Relaxed structures from a DFT study of SiBrCH3 adsorbed on W(110)

They can include metastable forms and reference structures, such as a clean host or a free molecule. Learned potentials proposed many of the starting structures, and made any amorphous part.

A slab (BrCH3SiW64), relaxed in rev-vdW-DF2 with the first 32 atoms held:
70
Lattice="10.9878 0 0 -3.6626 10.3594 0 0 0 27.5" pbc="T T F"
W 0 0 6
W 2.747 0 6
W 5.494 0 6
W 8.241 0 6
W -0.916 2.59 6
W 1.831 2.59 6
W 4.578 2.59 6
W 7.325 2.59 6
W -1.831 5.18 6
W 0.916 5.18 6
W 3.663 5.18 6
W 6.41 5.18 6
W -2.747 7.769 6
W 0 7.769 6
W 2.747 7.769 6
W 5.494 7.769 6
W 0.916 1.295 8.243
W 3.663 1.295 8.243
W 6.41 1.295 8.243
W 9.156 1.295 8.243
W 0 3.885 8.243
W 2.747 3.885 8.243
W 5.494 3.885 8.243
W 8.241 3.885 8.243
W -0.916 6.475 8.243
W 1.831 6.475 8.243
W 4.578 6.475 8.243
W 7.325 6.475 8.243
W -1.831 9.064 8.243
W 0.916 9.064 8.243
W 3.663 9.064 8.243
W 6.41 9.064 8.243
W -0.002 0.013 10.492
W 2.745 0 10.49
W 8.245 -0.001 10.492
W -0.9 2.61 10.452
W 1.841 2.589 10.492
W 4.591 2.581 10.497
W 7.333 2.592 10.488
W 0.913 5.179 10.486
W 3.656 5.169 10.483
W 6.404 5.186 10.497
W 9.151 5.19 10.483
W 2.737 7.742 10.457
W -0.01 7.768 10.481
W 5.488 7.77 10.519
W 8.222 7.784 10.504
W 1.83 10.357 10.492
W -0.005 3.881 12.634
W 5.504 3.852 12.642
W 1.841 6.486 12.637
W 3.571 9.017 12.649
W 0.929 1.288 12.656
W 3.679 1.292 12.663
W 6.429 1.282 12.733
W 9.204 1.358 12.657
W 2.75 3.885 12.654
W 8.227 3.894 12.651
W 7.381 6.445 12.679
W -0.916 6.485 12.651
W 4.549 6.478 12.702
W -1.842 9.078 12.651
W 0.889 9.07 12.657
W 6.365 9.119 12.781
Si 8.176 0.051 14.474
Br 6.13 7.203 14.822
C 4.506 10.357 16.358
H 9.172 0.223 16.748
H 7.463 0.749 16.741
H 4.192 9.365 16.714

A slab (BrCH3SiW64), relaxed in rev-vdW-DF2 with the first 32 atoms held:
70
Lattice="10.9878 0 0 -3.6626 10.3594 0 0 0 27.5" pbc="T T F"
W 0 0 6
W 2.747 0 6
W 5.494 0 6
W 8.241 0 6
W -0.916 2.59 6
W 1.831 2.59 6
W 4.578 2.59 6
W 7.325 2.59 6
W -1.831 5.18 6
W 0.916 5.18 6
W 3.663 5.18 6
W 6.41 5.18 6
W -2.747 7.769 6
W 0 7.769 6
W 2.747 7.769 6
W 5.494 7.769 6
W 0.916 1.295 8.243
W 3.663 1.295 8.243
W 6.41 1.295 8.243
W 9.156 1.295 8.243
W 0 3.885 8.243
W 2.747 3.885 8.243
W 5.494 3.885 8.243
W 8.241 3.885 8.243
W -0.916 6.475 8.243
W 1.831 6.475 8.243
W 4.578 6.475 8.243
W 7.325 6.475 8.243
W -1.831 9.064 8.243
W 0.916 9.064 8.243
W 3.663 9.064 8.243
W 6.41 9.064 8.243
W 2.759 0.019 10.45
W 5.502 0.001 10.488
W 1.822 2.6 10.493
W 4.574 2.592 10.487
W 7.327 2.582 10.488
W 10.071 2.577 10.475
W -1.83 5.177 10.504
W 0.9 5.191 10.507
W 3.65 5.185 10.493
W 6.396 5.162 10.45
W -2.743 7.767 10.494
W 0.003 7.769 10.504
W 2.759 7.775 10.475
W 5.498 7.763 10.497
W 4.593 10.349 10.498
W -3.655 10.358 10.497
W 3.66 1.288 12.641
W 5.499 3.89 12.641
W 8.236 3.861 12.645
W 0.936 9.077 12.645
W 0.911 1.316 12.659
W 6.418 1.289 12.658
W 9.175 1.277 12.654
W -0.014 3.876 12.683
W 2.792 3.853 12.657
W 7.275 6.396 12.66
W 1.835 6.491 12.683
W 4.557 6.472 12.659
W 6.433 9.048 12.735
W -1.773 9.138 12.66
W 3.685 9.053 12.654
W -0.993 6.53 12.772
Si 8.215 7.787 14.48
Br 0.425 5.527 14.797
C 8.22 7.786 16.366
H 8.148 6.756 16.744
H -1.843 8.247 16.742
H 7.36 8.361 16.738

A slab (BrCH3SiW64), relaxed in rev-vdW-DF2 with the first 32 atoms held:
70
Lattice="10.9878 0 0 -3.6626 10.3594 0 0 0 27.5" pbc="T T F"
W 0 0 6
W 2.747 0 6
W 5.494 0 6
W 8.241 0 6
W -0.916 2.59 6
W 1.831 2.59 6
W 4.578 2.59 6
W 7.325 2.59 6
W -1.831 5.18 6
W 0.916 5.18 6
W 3.663 5.18 6
W 6.41 5.18 6
W -2.747 7.769 6
W 0 7.769 6
W 2.747 7.769 6
W 5.494 7.769 6
W 0.916 1.295 8.243
W 3.663 1.295 8.243
W 6.41 1.295 8.243
W 9.156 1.295 8.243
W 0 3.885 8.243
W 2.747 3.885 8.243
W 5.494 3.885 8.243
W 8.241 3.885 8.243
W -0.916 6.475 8.243
W 1.831 6.475 8.243
W 4.578 6.475 8.243
W 7.325 6.475 8.243
W -1.831 9.064 8.243
W 0.916 9.064 8.243
W 3.663 9.064 8.243
W 6.41 9.064 8.243
W 2.748 0.005 10.495
W 5.505 0.003 10.475
W 1.814 2.6 10.489
W 4.567 2.592 10.489
W 7.308 2.568 10.451
W 10.067 2.587 10.494
W -1.828 5.173 10.486
W 0.907 5.187 10.503
W 3.661 5.181 10.485
W 6.411 5.175 10.497
W -2.733 7.764 10.511
W 0.012 7.79 10.475
W 2.755 7.774 10.488
W 5.511 7.761 10.49
W 4.586 10.349 10.487
W -3.658 10.354 10.486
W 3.66 1.317 12.64
W 6.413 1.296 12.627
W 0.91 1.324 12.656
W 9.169 1.276 12.651
W 8.186 3.808 12.65
W -0.016 3.911 12.739
W 2.725 3.89 12.663
W 5.477 3.887 12.661
W 1.895 6.444 12.651
W 7.338 6.438 12.719
W -0.858 6.527 12.717
W 4.606 6.467 12.66
W 6.425 9.034 12.661
W -1.891 9.128 12.686
W 0.954 9.063 12.66
W 3.663 9.052 12.653
Si 9.168 5.071 14.493
Br -0.501 8.312 14.783
C 9.153 5.18 16.375
H 8.496 6.001 16.697
H 8.775 4.239 16.798
H -0.82 5.364 16.757

A slab (BrCH3SiW64), relaxed in rev-vdW-DF2 with the first 32 atoms held:
70
Lattice="10.9878 0 0 -3.6626 10.3594 0 0 0 27.5" pbc="T T F"
W 0 0 6
W 2.747 0 6
W 5.494 0 6
W 8.241 0 6
W -0.916 2.59 6
W 1.831 2.59 6
W 4.578 2.59 6
W 7.325 2.59 6
W -1.831 5.18 6
W 0.916 5.18 6
W 3.663 5.18 6
W 6.41 5.18 6
W -2.747 7.769 6
W 0 7.769 6
W 2.747 7.769 6
W 5.494 7.769 6
W 0.916 1.295 8.243
W 3.663 1.295 8.243
W 6.41 1.295 8.243
W 9.156 1.295 8.243
W 0 3.885 8.243
W 2.747 3.885 8.243
W 5.494 3.885 8.243
W 8.241 3.885 8.243
W -0.916 6.475 8.243
W 1.831 6.475 8.243
W 4.578 6.475 8.243
W 7.325 6.475 8.243
W -1.831 9.064 8.243
W 0.916 9.064 8.243
W 3.663 9.064 8.243
W 6.41 9.064 8.243
W 2.748 0 10.482
W 5.492 0.001 10.49
W 8.241 0.001 10.49
W 10.982 0.003 10.491
W 1.824 2.597 10.492
W 4.577 2.591 10.484
W 7.329 2.585 10.491
W 10.071 2.587 10.487
W -1.822 5.175 10.492
W 0.916 5.18 10.488
W 3.665 5.179 10.49
W 6.409 5.181 10.482
W -2.746 7.769 10.484
W -0.001 7.771 10.49
W 2.747 7.77 10.492
W 5.495 7.767 10.49
W 0.935 1.282 12.627
W 6.392 1.291 12.647
W 2.761 3.889 12.648
W 8.223 3.899 12.627
W -0.916 6.489 12.648
W 6.411 9.047 12.647
W 3.662 1.296 12.659
W 9.158 1.297 12.716
W -0.001 3.884 12.734
W 5.495 3.884 12.659
W 1.84 6.487 12.65
W 4.583 6.474 12.659
W 7.326 6.474 12.659
W -1.832 9.065 12.659
W 0.914 9.069 12.659
W 3.657 9.057 12.655
H 10.089 1.014 14.799
H 8.573 2.076 14.8
C 9.234 1.405 15.439
Br 0.094 4.023 15.434
H 8.64 0.558 15.808
Si 9.967 2.45 16.826
